Relaxed structures from a DFT study of these cases:
- an O vacancy with added N near the interface of amorphous Al2O3 on amorphous In3GaZn2O8
- an O vacancy near the interface of amorphous Al2O3 on amorphous In3GaZn2O8

They can include metastable forms and reference structures, such as a clean host or a free molecule. Learned potentials proposed many of the starting structures, and made any amorphous part.

A periodic cell (Al52Ga10In30NO157Zn20, charge +3), relaxed in r2SCAN:
270
Lattice="11 0 0 0 11 0 0 0 26.1985" pbc="T T T"
O 0.715 10.187 0.007
In 8.376 3.469 0.222
O 0.259 7.583 0.321
O 7.361 9.444 0.284
In 2.6 3.569 0.573
O 5.7 7.016 0.644
Zn 3.545 0.31 0.733
Zn 6.777 0.226 0.815
O 9.22 5.218 0.963
O 5.889 3.095 1.13
Ga 5.75 5.088 1.057
In 3.704 7.362 1.107
O 3.847 5.146 1.406
In 0.15 5.662 1.517
In 8.949 8.998 1.494
Zn 10.986 2.289 1.6
O 9.108 2.306 1.723
O 3.132 9.585 1.673
O 3.253 1.959 1.944
Zn 1.222 10.01 1.923
O 1.021 3.822 2.321
O 5.721 0.066 2.456
O 0.764 0.778 2.679
Zn 8.373 5.542 2.7
O 9.118 7.376 2.683
O 8.728 10.628 2.689
In 5.282 2.101 2.826
O 6.441 5.498 2.816
O 3.886 7.249 3.135
Zn 4.141 5.146 3.415
O 0.585 6.494 3.447
Ga 2.291 1.523 3.512
O 0.172 9.362 3.538
In 4.237 9.456 3.529
Zn 8.823 2.699 3.555
Ga 10.186 10.968 3.795
O 7.105 1.942 3.96
O 9.43 4.488 4.04
Ga 10.161 7.604 4.178
O 6.124 8.875 4.159
In 7.17 10.694 4.215
O 3.489 0.326 4.301
O 4.666 3.489 4.257
Zn 2.3 7.082 4.314
In 0.632 4.343 4.357
In 6.472 6.862 4.611
O 10.035 1.562 4.656
O 2.621 5.255 4.791
O 1.783 2.55 4.944
O 8.527 7.098 5.218
O 2.942 8.688 5.193
Zn 1.182 9.452 5.322
O 8.982 10.195 5.483
In 6.313 2.861 5.666
O 6.854 4.962 5.72
O 10.911 8.021 5.854
O 6.349 0.454 6.024
Zn 4.289 0.474 6.062
In 8.964 4.99 6.126
In 3.183 3.878 6.175
O 5.111 6.867 6.235
O 0.112 4.854 6.296
In 9.183 1.061 6.523
Zn 1.208 1.582 6.583
O 4.516 2.336 6.639
O 8.136 2.943 6.788
O 1.112 10.647 6.804
In 8.955 8.405 6.918
Zn 0.427 6.539 7.134
In 3.897 8.236 7.113
Zn 5.86 5.478 7.334
O 10.642 2.068 7.517
O 4.291 10.272 7.606
O 2.125 2.863 7.75
O 9.452 6.407 7.734
O 1.817 7.763 7.855
O 7.178 8.726 7.953
In 6.436 10.746 8.036
O 4.186 4.702 8.077
Ga 0.964 9.473 8.2
O 8.384 0.528 8.394
In 4.001 2.545 8.72
O 10.207 9.122 8.737
O 5.957 1.708 8.927
In 7.776 2.776 8.889
O 6.832 4.845 8.922
In 0.384 3.049 9.162
O 4.383 8.004 9.225
Zn 8.663 5.59 9.301
O 9.438 3.838 9.734
Zn 2.315 7.499 9.81
O 1.831 9.651 9.825
In 6.584 8.149 9.895
In 3.97 10.089 9.868
O 3.28 1.059 9.988
In 4.839 5.209 10.074
In 9.263 0.091 10.221
O 6.092 10.187 10.171
O 10.89 1.314 10.334
Ga 10.182 8.051 10.316
O 1.874 3.764 10.393
O 8.521 7.215 10.406
O 0.56 6.904 10.581
Zn 1.526 0.433 10.662
O 4.64 3.248 10.729
Zn 5.95 1.623 10.931
O 7.95 1.671 10.887
O 3.225 6.313 11.065
O 6.031 6.516 11.165
O 9.887 9.518 11.488
Ga 3.011 2.772 11.589
In 9.199 2.964 11.908
In 1.432 5.341 11.851
O 3.759 9.552 12.005
Zn 7.894 6.407 12.146
O 2.103 1.316 12.306
In 4.505 7.478 12.318
O 10.856 4.006 12.396
O 7.924 4.549 12.563
O 5.289 1.236 12.685
O 6.243 8.606 12.692
Zn 5.496 10.359 12.834
O 2.91 4.11 12.857
O 10.009 1.393 13.267
Ga 9.931 8.993 13.283
O 8.702 7.601 13.467
Ga 0.825 1.455 13.587
In 2.454 9.482 13.635
O 0.627 8.393 13.7
O 0.915 5.683 14.001
O 3.392 7.546 13.999
Al 10.953 4.246 14.126
Ga 5.892 2.084 14.186
O 5.678 3.925 14.223
Al 7.526 4.25 14.263
O 7.709 2.437 14.41
Zn 3.848 4.509 14.39
In 7.155 8.529 14.59
O 6.356 10.486 14.649
O 1.309 10.968 14.553
O 0.914 2.899 14.719
O 9.402 9.944 14.8
Al 0.75 7.113 14.931
O 9.423 4.534 14.954
In 9.135 1.1 15.199
O 7.273 5.744 15.326
O 3.069 9.421 15.701
O 10.2 7.277 15.829
Al 3.641 7.671 15.847
O 5.24 1.606 15.9
O 4.049 5.805 15.9
Al 8.973 5.981 15.921
O 5.621 7.722 15.93
O 1.915 6.92 16.212
Al 1.816 10.555 16.249
Al 6.132 0.099 16.27
O 2.999 3.561 16.256
Al 9.767 8.983 16.292
Al 5.772 5.892 16.381
Al 1.205 2.672 16.482
O 8.079 8.511 16.617
O 10.369 2.097 16.686
Al 2.371 5.227 16.678
O 7.813 0.434 16.775
O 2.038 1.175 16.861
Al 4.537 2.908 16.927
O 0.281 9.751 16.921
O 0.631 4.342 17.046
O 5.737 4.215 17.208
Al 9.765 3.6 17.434
O 5.495 9.893 17.385
O 8.881 5.179 17.494
Al 6.534 8.32 17.476
O 8.031 2.91 17.849
O 3.856 7.8 17.844
O 6.625 6.449 17.955
Al 7.266 4.492 18.103
O 2.583 10.295 18.206
Al 7.913 1.25 18.337
Al 4.084 9.452 18.331
O 4.193 2.055 18.414
O 2.541 5.343 18.432
Al 2.526 1.17 18.681
Al 0.821 9.657 18.654
O 1.412 2.609 18.804
Al 2.692 7.011 18.902
Al 1.096 4.414 19.058
O 1.309 8.036 19.143
O 6.468 0.637 19.182
O 10.173 3.532 19.237
O 6.825 8.604 19.234
O 10.143 9.132 19.274
O 9.317 0.921 19.376
Al 10.879 1.889 19.545
O 0.016 5.783 19.467
O 0.783 0.245 19.553
Al 7.214 6.875 19.667
Al 5.052 1.59 19.912
O 7.503 4.788 19.869
Al 10.655 7.478 19.9
Al 9.425 5.091 20.027
O 8.912 6.864 20.07
O 4.535 9.424 20.136
Al 6.387 10.05 20.276
Al 9.479 10.392 20.266
O 3.347 0.934 20.386
O 3.402 6.871 20.513
O 5.916 6.456 20.832
O 5.889 2.899 20.891
O 1.84 4.36 20.855
O 7.975 10.228 21.091
Al 6.112 4.71 21.249
Al 4.811 7.828 21.246
O 0.44 1.94 21.288
Al 0.979 0.228 21.431
O 5.56 0.415 21.41
O 2.1 9.852 21.525
Al 3.796 10.549 21.468
Al 2.955 5.537 21.565
O 0.175 7.445 21.611
O 10.436 10.446 21.733
O 9.763 4.746 21.764
Al 1.407 3.143 22.047
O 6.147 8.797 21.972
O 4.383 4.644 22.14
Al 6.416 1.786 22.206
Al 1.745 8.16 22.283
Al 0.185 5.812 22.578
O 3.636 8.261 22.604
Al 7.579 9.478 22.626
O 8.118 2.118 22.707
O 7.146 4.774 22.783
O 1.967 6.346 22.778
O 2.829 2.478 22.913
Al 8.702 3.857 22.866
O 0.724 4.1 23.303
O 3.947 10.908 23.315
O 9.032 8.86 23.443
Al 10.475 9.999 23.404
O 1.077 0.464 23.455
Al 4.169 3.492 23.471
O 5.58 2.402 23.645
O 7.036 10.869 23.685
O 0.793 8.818 23.786
Al 2.707 0.996 23.865
O 10.321 6.096 24.104
Al 8.305 1.097 24.209
Al 6.586 5.658 24.234
O 5.012 6.309 24.178
Al 4.104 7.746 24.192
Al 5.362 10.66 24.349
O 9.828 0.278 24.534
O 9.294 3.671 24.513
Al 9.301 7.417 24.466
O 7.587 7.059 24.771
O 5.279 8.966 24.835
Al 0.003 4.133 24.883
Al 0.528 0.789 25.244
O 4.054 3.436 25.247
Al 1.256 8.665 25.444
Al 5.677 2.554 25.55
O 2.844 7.911 25.481
O 2.374 1.087 25.565
O 7.437 1.721 25.62
O 6.629 4.503 25.579
O 5.141 0.698 25.789
O 0.211 2.455 25.819
Al 6.516 8.106 25.766
O 1.144 4.922 26.025
N 10.024 8.076 26.119

A periodic cell (Al52Ga10In30NO157Zn20, charge +4, net moment 1 μB), relaxed in r2SCAN:
270
Lattice="11 0 0 0 11 0 0 0 26.1985" pbc="T T T"
O 0.697 10.168 0.021
In 8.381 3.465 0.233
O 0.232 7.576 0.285
O 7.36 9.448 0.287
In 2.609 3.57 0.587
Zn 3.546 0.302 0.73
O 5.705 7.016 0.659
Zn 6.782 0.238 0.8
O 9.218 5.209 0.979
O 5.885 3.094 1.137
Ga 5.754 5.086 1.07
In 3.71 7.353 1.12
O 3.849 5.144 1.422
In 0.15 5.644 1.51
In 8.941 9.017 1.503
Zn 10.995 2.281 1.61
O 9.118 2.291 1.727
O 3.132 9.58 1.684
O 3.25 1.948 1.948
Zn 1.22 10.008 1.929
O 1.031 3.809 2.336
O 5.737 0.066 2.452
O 0.768 0.77 2.714
Zn 8.372 5.545 2.705
O 9.114 7.383 2.671
O 8.742 10.648 2.691
In 5.276 2.097 2.827
O 6.442 5.495 2.831
O 3.888 7.238 3.153
Zn 4.125 5.144 3.433
O 0.583 6.478 3.443
Ga 2.303 1.524 3.526
Zn 8.831 2.7 3.548
O 0.17 9.349 3.545
In 4.226 9.454 3.533
Ga 10.197 10.967 3.807
O 7.104 1.956 3.961
O 9.441 4.487 4.053
Ga 10.164 7.601 4.158
O 6.107 8.888 4.189
In 7.162 10.693 4.18
O 3.541 0.351 4.306
O 4.642 3.483 4.264
Zn 2.292 7.077 4.316
In 0.628 4.337 4.37
In 6.46 6.866 4.608
O 10.022 1.556 4.695
O 2.596 5.252 4.832
O 1.77 2.534 4.964
O 8.527 7.085 5.204
O 2.925 8.699 5.186
Zn 1.16 9.439 5.335
O 8.996 10.151 5.447
In 6.307 2.896 5.651
O 6.847 4.966 5.722
O 10.924 7.974 5.844
Zn 4.34 0.482 6.061
O 6.468 0.496 6.053
In 8.951 5.006 6.115
In 3.165 3.856 6.201
O 5.097 6.853 6.222
O 0.105 4.763 6.36
In 9.015 1.024 6.461
Zn 1.182 1.542 6.574
O 4.532 2.331 6.653
O 8.145 2.968 6.797
O 1.081 10.633 6.822
In 8.977 8.392 6.893
Zn 0.433 6.501 7.127
In 3.898 8.232 7.085
Zn 5.846 5.472 7.339
O 10.552 2.068 7.513
O 4.331 10.263 7.581
O 9.461 6.401 7.726
O 2.104 2.803 7.768
O 1.819 7.746 7.846
O 7.193 8.728 7.899
O 4.18 4.677 8.101
In 6.451 10.744 8.053
Ga 0.972 9.46 8.219
O 8.398 0.531 8.394
In 4.009 2.538 8.732
O 10.214 9.111 8.738
O 5.979 1.711 8.944
In 7.786 2.792 8.895
O 6.843 4.862 8.95
In 0.427 3.155 9.139
O 4.416 7.979 9.191
Zn 8.687 5.589 9.298
O 9.472 3.834 9.733
Zn 2.309 7.465 9.782
In 6.592 8.104 9.8
O 1.88 9.613 9.828
O 0.003 1.206 9.939
In 4.013 10.046 9.85
O 3.381 1.02 10.003
In 4.856 5.208 10.078
In 9.292 0.098 10.205
O 6.13 10.142 10.173
Ga 10.188 8.055 10.316
O 1.904 3.807 10.399
O 8.525 7.224 10.393
Zn 1.601 0.446 10.592
O 0.548 6.888 10.578
O 4.655 3.25 10.763
Zn 5.943 1.602 10.927
O 7.98 1.671 10.884
O 3.228 6.318 11.057
O 6.033 6.558 11.178
O 9.919 9.545 11.476
Ga 3.017 2.816 11.61
In 1.422 5.356 11.863
In 9.141 2.992 11.962
O 3.816 9.578 12.039
Zn 7.894 6.432 12.124
O 2.049 1.358 12.241
In 4.487 7.456 12.32
O 10.852 3.974 12.392
O 7.896 4.588 12.56
O 5.307 1.22 12.699
O 6.193 8.62 12.792
O 2.9 4.133 12.884
Zn 5.472 10.358 12.906
O 10.008 1.36 13.22
Ga 9.93 9.041 13.275
O 8.671 7.665 13.42
Ga 0.821 1.462 13.573
In 2.447 9.473 13.637
O 0.614 8.407 13.695
O 0.879 5.699 13.98
O 3.375 7.54 13.997
Al 10.947 4.247 14.122
Ga 5.9 2.109 14.188
O 5.68 3.943 14.226
Al 7.52 4.284 14.264
O 7.726 2.458 14.357
Zn 3.844 4.52 14.413
O 1.33 10.983 14.537
O 6.373 10.502 14.646
O 0.899 2.896 14.715
In 7.182 8.525 14.652
O 9.394 9.956 14.81
O 9.406 4.546 14.93
Al 0.731 7.123 14.924
In 9.134 1.113 15.188
O 7.274 5.779 15.326
O 3.075 9.427 15.688
O 10.173 7.29 15.811
O 5.237 1.622 15.889
O 4.047 5.82 15.912
Al 8.977 5.971 15.932
Al 3.634 7.676 15.859
O 5.62 7.735 15.945
O 2.995 3.575 16.25
O 1.901 6.924 16.198
Al 1.827 10.564 16.247
Al 6.117 0.116 16.281
Al 9.769 8.998 16.308
Al 5.771 5.907 16.395
Al 1.199 2.678 16.483
O 8.078 8.543 16.648
O 10.358 2.103 16.674
Al 2.354 5.235 16.683
O 7.8 0.456 16.758
O 2.042 1.186 16.851
Al 4.531 2.921 16.929
O 0.29 9.756 16.91
O 0.621 4.349 17.033
O 5.741 4.223 17.202
O 5.486 9.9 17.385
Al 9.759 3.594 17.451
O 8.877 5.173 17.494
Al 6.527 8.328 17.499
O 3.845 7.807 17.843
O 8.026 2.912 17.857
O 6.626 6.457 17.963
Al 7.262 4.493 18.114
O 2.583 10.301 18.188
Al 7.908 1.25 18.338
Al 4.08 9.458 18.342
O 4.192 2.062 18.41
O 2.531 5.349 18.433
Al 0.823 9.66 18.649
Al 2.523 1.175 18.678
O 1.404 2.614 18.789
Al 2.692 7.014 18.912
Al 1.095 4.416 19.071
O 1.308 8.041 19.14
O 6.463 0.636 19.176
O 10.173 3.532 19.243
O 6.817 8.607 19.248
O 10.14 9.134 19.256
O 9.32 0.916 19.364
O 0.79 0.248 19.545
Al 10.878 1.887 19.549
O 0.011 5.785 19.467
Al 7.212 6.877 19.683
Al 5.052 1.596 19.913
O 7.502 4.797 19.875
Al 10.654 7.482 19.9
Al 9.422 5.094 20.04
O 8.912 6.87 20.076
O 4.528 9.427 20.14
Al 6.38 10.055 20.288
Al 9.473 10.388 20.259
O 3.345 0.937 20.378
O 3.403 6.869 20.518
O 5.915 6.459 20.847
O 5.891 2.904 20.891
O 1.839 4.356 20.855
O 7.973 10.237 21.09
O 0.444 1.936 21.285
Al 6.109 4.711 21.264
Al 4.807 7.83 21.258
Al 0.981 0.224 21.426
O 5.556 0.423 21.407
O 2.103 9.85 21.525
Al 3.795 10.558 21.468
Al 2.954 5.535 21.571
O 0.177 7.446 21.608
O 10.44 10.438 21.719
O 9.765 4.739 21.767
Al 1.407 3.138 22.05
O 6.141 8.811 21.972
O 4.378 4.641 22.147
Al 6.416 1.79 22.211
Al 1.744 8.16 22.292
Al 0.179 5.805 22.586
O 3.631 8.251 22.616
Al 7.575 9.491 22.627
O 8.119 2.121 22.71
O 7.148 4.775 22.793
O 1.958 6.342 22.778
O 2.827 2.47 22.917
Al 8.705 3.859 22.878
O 0.724 4.092 23.308
O 3.947 10.906 23.312
O 9.03 8.87 23.435
Al 10.48 10.007 23.396
O 1.068 0.454 23.453
Al 4.162 3.488 23.48
O 5.579 2.406 23.649
O 7.031 10.877 23.686
O 0.787 8.816 23.795
Al 2.7 0.985 23.865
O 10.299 6.101 24.088
Al 8.307 1.102 24.212
Al 6.579 5.654 24.244
O 5.002 6.298 24.193
Al 4.103 7.74 24.204
Al 9.277 7.413 24.43
Al 5.359 10.66 24.35
O 9.825 0.27 24.536
O 9.304 3.652 24.523
O 7.574 7.062 24.77
O 5.276 8.965 24.841
Al 0.019 4.077 24.895
Al 0.527 0.764 25.254
O 4.05 3.43 25.255
Al 1.268 8.664 25.449
O 2.846 7.901 25.496
O 2.372 1.055 25.564
O 7.437 1.722 25.625
Al 5.677 2.558 25.553
O 6.63 4.5 25.59
O 5.14 0.698 25.79
O 0.217 2.428 25.83
Al 6.512 8.108 25.774
O 1.143 4.9 26.027
N 9.987 8.042 26.121

A periodic cell (Al52Ga10In30NO157Zn20, charge +3, net moment 2 μB), relaxed in r2SCAN:
270
Lattice="11 0 0 0 11 0 0 0 26.1985" pbc="T T T"
O 0.704 10.175 0.02
In 8.384 3.466 0.231
O 0.238 7.583 0.289
O 7.363 9.446 0.285
In 2.605 3.56 0.58
Zn 3.549 0.302 0.733
O 5.704 7.017 0.656
Zn 6.782 0.236 0.802
O 9.224 5.212 0.974
O 5.881 3.09 1.132
Ga 5.752 5.083 1.067
In 3.708 7.35 1.117
O 3.847 5.141 1.413
In 0.155 5.643 1.514
In 8.935 9.01 1.514
Zn 10.989 2.278 1.617
O 9.112 2.297 1.731
O 3.127 9.578 1.681
O 3.244 1.946 1.949
Zn 1.216 10.01 1.934
O 1.029 3.808 2.335
O 5.73 0.067 2.444
O 0.763 0.769 2.717
Zn 8.375 5.532 2.706
O 9.101 7.377 2.68
O 8.735 10.647 2.692
In 5.273 2.096 2.826
O 6.445 5.49 2.82
O 3.875 7.231 3.147
Zn 4.115 5.138 3.43
O 0.573 6.477 3.445
Ga 2.298 1.522 3.531
O 0.16 9.344 3.541
In 4.219 9.445 3.536
Zn 8.824 2.691 3.561
Ga 10.184 10.955 3.824
O 7.095 1.948 3.962
O 9.436 4.48 4.055
Ga 10.15 7.593 4.171
O 6.11 8.877 4.158
In 7.155 10.691 4.188
O 3.534 0.344 4.301
O 4.64 3.481 4.255
Zn 2.284 7.071 4.323
In 0.622 4.331 4.373
In 6.461 6.857 4.604
O 10.015 1.549 4.702
O 2.59 5.244 4.821
O 1.762 2.531 4.968
O 8.519 7.082 5.214
O 2.921 8.692 5.185
Zn 1.155 9.428 5.335
O 8.988 10.147 5.448
In 6.299 2.882 5.66
O 6.845 4.954 5.706
O 10.913 7.972 5.848
Zn 4.328 0.469 6.064
O 6.448 0.48 6.051
In 8.944 4.991 6.129
In 3.154 3.866 6.212
O 5.093 6.852 6.208
O 0.101 4.77 6.355
In 9.034 1.012 6.488
Zn 1.18 1.544 6.594
O 4.513 2.324 6.638
O 8.141 2.951 6.789
O 1.053 10.632 6.809
In 8.958 8.379 6.919
Zn 0.42 6.501 7.144
In 3.895 8.219 7.1
Zn 5.854 5.478 7.334
O 10.552 2.066 7.536
O 4.32 10.251 7.574
O 9.449 6.385 7.734
O 2.097 2.813 7.773
O 1.809 7.741 7.845
O 7.179 8.713 7.931
O 4.169 4.682 8.064
In 6.441 10.733 8.061
Ga 0.949 9.454 8.207
O 8.393 0.511 8.406
In 4.009 2.529 8.723
O 10.198 9.089 8.73
O 5.979 1.71 8.928
In 7.779 2.798 8.896
O 6.843 4.842 8.917
In 0.416 3.167 9.156
O 4.413 7.975 9.19
Zn 8.656 5.596 9.321
O 9.462 3.842 9.74
Zn 2.278 7.495 9.81
O 1.847 9.615 9.81
O 10.999 1.195 9.916
In 6.584 8.12 9.868
In 3.992 10.029 9.867
O 3.368 1.003 9.968
In 4.793 5.227 10.052
In 9.277 0.113 10.239
O 6.115 10.164 10.174
Ga 10.169 8.057 10.327
O 1.888 3.834 10.401
O 8.511 7.225 10.415
Zn 1.601 0.448 10.582
O 0.525 6.892 10.59
O 4.628 3.263 10.719
Zn 5.933 1.605 10.917
O 7.979 1.692 10.883
O 3.205 6.343 11.065
O 6.014 6.501 11.14
O 9.904 9.542 11.49
Ga 3.015 2.844 11.609
In 1.421 5.374 11.885
In 9.119 3.019 11.983
O 3.756 9.533 11.994
O 2.032 1.386 12.21
Zn 7.847 6.48 12.173
In 4.513 7.473 12.321
O 10.838 3.997 12.404
O 7.891 4.615 12.592
O 5.299 1.238 12.675
O 6.264 8.566 12.692
Zn 5.523 10.346 12.807
O 2.902 4.148 12.882
O 10.01 1.366 13.203
Ga 9.941 9.014 13.292
O 8.726 7.621 13.493
Ga 0.822 1.467 13.56
In 2.47 9.467 13.627
O 0.633 8.406 13.715
O 0.884 5.699 14.008
O 3.398 7.534 14.005
Al 10.943 4.253 14.135
Ga 5.905 2.073 14.174
O 7.736 2.449 14.347
O 5.682 3.915 14.258
Al 7.508 4.273 14.285
Zn 3.862 4.532 14.397
O 1.354 10.994 14.519
In 7.147 8.538 14.591
O 0.896 2.895 14.712
O 6.367 10.495 14.651
O 9.428 9.972 14.811
Al 0.745 7.127 14.947
O 9.415 4.538 14.974
In 9.143 1.108 15.183
O 7.271 5.76 15.347
O 3.069 9.421 15.699
O 5.262 1.615 15.9
O 4.053 5.809 15.918
Al 8.973 5.999 15.935
O 10.203 7.291 15.854
Al 3.644 7.673 15.851
O 5.62 7.73 15.944
O 1.918 6.92 16.217
Al 1.823 10.566 16.228
Al 6.146 0.102 16.268
O 2.999 3.562 16.258
Al 9.769 9 16.3
Al 5.771 5.905 16.402
Al 1.207 2.676 16.473
O 8.081 8.527 16.619
O 10.367 2.102 16.678
Al 2.375 5.228 16.683
O 7.824 0.45 16.771
O 2.038 1.179 16.855
Al 4.545 2.915 16.92
O 0.294 9.764 16.91
O 0.632 4.345 17.041
O 5.739 4.226 17.223
Al 9.769 3.61 17.427
O 5.502 9.903 17.392
O 8.887 5.192 17.508
Al 6.54 8.332 17.481
O 8.035 2.923 17.845
O 3.858 7.806 17.85
O 6.631 6.46 17.968
Al 7.271 4.502 18.111
O 2.592 10.306 18.207
Al 7.92 1.262 18.332
Al 4.088 9.459 18.331
O 4.198 2.06 18.407
O 2.542 5.346 18.437
Al 0.831 9.663 18.643
Al 2.533 1.176 18.672
O 1.417 2.612 18.803
Al 2.694 7.015 18.904
Al 1.096 4.417 19.059
O 1.313 8.045 19.142
O 6.476 0.65 19.182
O 10.18 3.538 19.233
O 6.832 8.614 19.24
O 10.146 9.137 19.259
O 9.321 0.928 19.373
O 0.785 0.247 19.547
Al 10.883 1.894 19.541
O 0.02 5.789 19.467
Al 7.22 6.887 19.676
Al 5.056 1.601 19.908
O 7.508 4.795 19.877
Al 10.661 7.485 19.898
Al 9.43 5.097 20.025
O 8.918 6.872 20.078
O 4.54 9.431 20.139
Al 6.391 10.064 20.272
Al 9.482 10.395 20.256
O 3.35 0.944 20.383
O 3.404 6.876 20.517
O 5.92 6.464 20.84
O 5.891 2.908 20.892
O 1.841 4.363 20.858
O 7.979 10.238 21.088
O 0.444 1.939 21.286
Al 6.117 4.717 21.254
Al 4.813 7.836 21.251
Al 0.985 0.227 21.415
O 5.563 0.424 21.408
O 2.108 9.855 21.528
Al 3.801 10.561 21.463
Al 2.957 5.54 21.568
O 0.182 7.451 21.61
O 10.443 10.445 21.723
O 9.77 4.743 21.761
Al 1.409 3.142 22.046
O 6.147 8.806 21.98
O 4.384 4.648 22.145
Al 6.419 1.794 22.206
Al 1.748 8.16 22.287
Al 0.186 5.81 22.578
O 3.637 8.256 22.613
Al 7.581 9.491 22.623
O 8.121 2.123 22.709
O 7.152 4.778 22.79
O 1.966 6.345 22.783
O 2.828 2.473 22.916
Al 8.71 3.862 22.87
O 0.726 4.094 23.308
O 3.95 10.909 23.312
O 9.036 8.874 23.438
Al 10.489 10.013 23.397
O 1.07 0.455 23.46
Al 4.167 3.49 23.473
O 5.583 2.408 23.646
O 7.037 10.876 23.687
O 0.791 8.818 23.796
Al 2.702 0.989 23.864
O 10.307 6.103 24.087
Al 8.309 1.103 24.21
Al 6.584 5.655 24.242
O 5.01 6.303 24.195
Al 4.106 7.741 24.199
Al 5.363 10.66 24.346
Al 9.286 7.417 24.43
O 9.827 0.275 24.538
O 9.304 3.66 24.519
O 7.582 7.062 24.771
O 5.277 8.967 24.84
Al 0.018 4.093 24.892
O 4.053 3.433 25.249
Al 0.529 0.773 25.256
Al 5.678 2.556 25.55
O 2.849 7.903 25.492
Al 1.273 8.669 25.45
O 2.377 1.069 25.565
O 7.439 1.723 25.622
O 6.634 4.502 25.588
O 5.142 0.698 25.786
O 0.215 2.436 25.833
Al 6.513 8.107 25.771
O 1.147 4.905 26.027
N 9.989 8.045 26.127
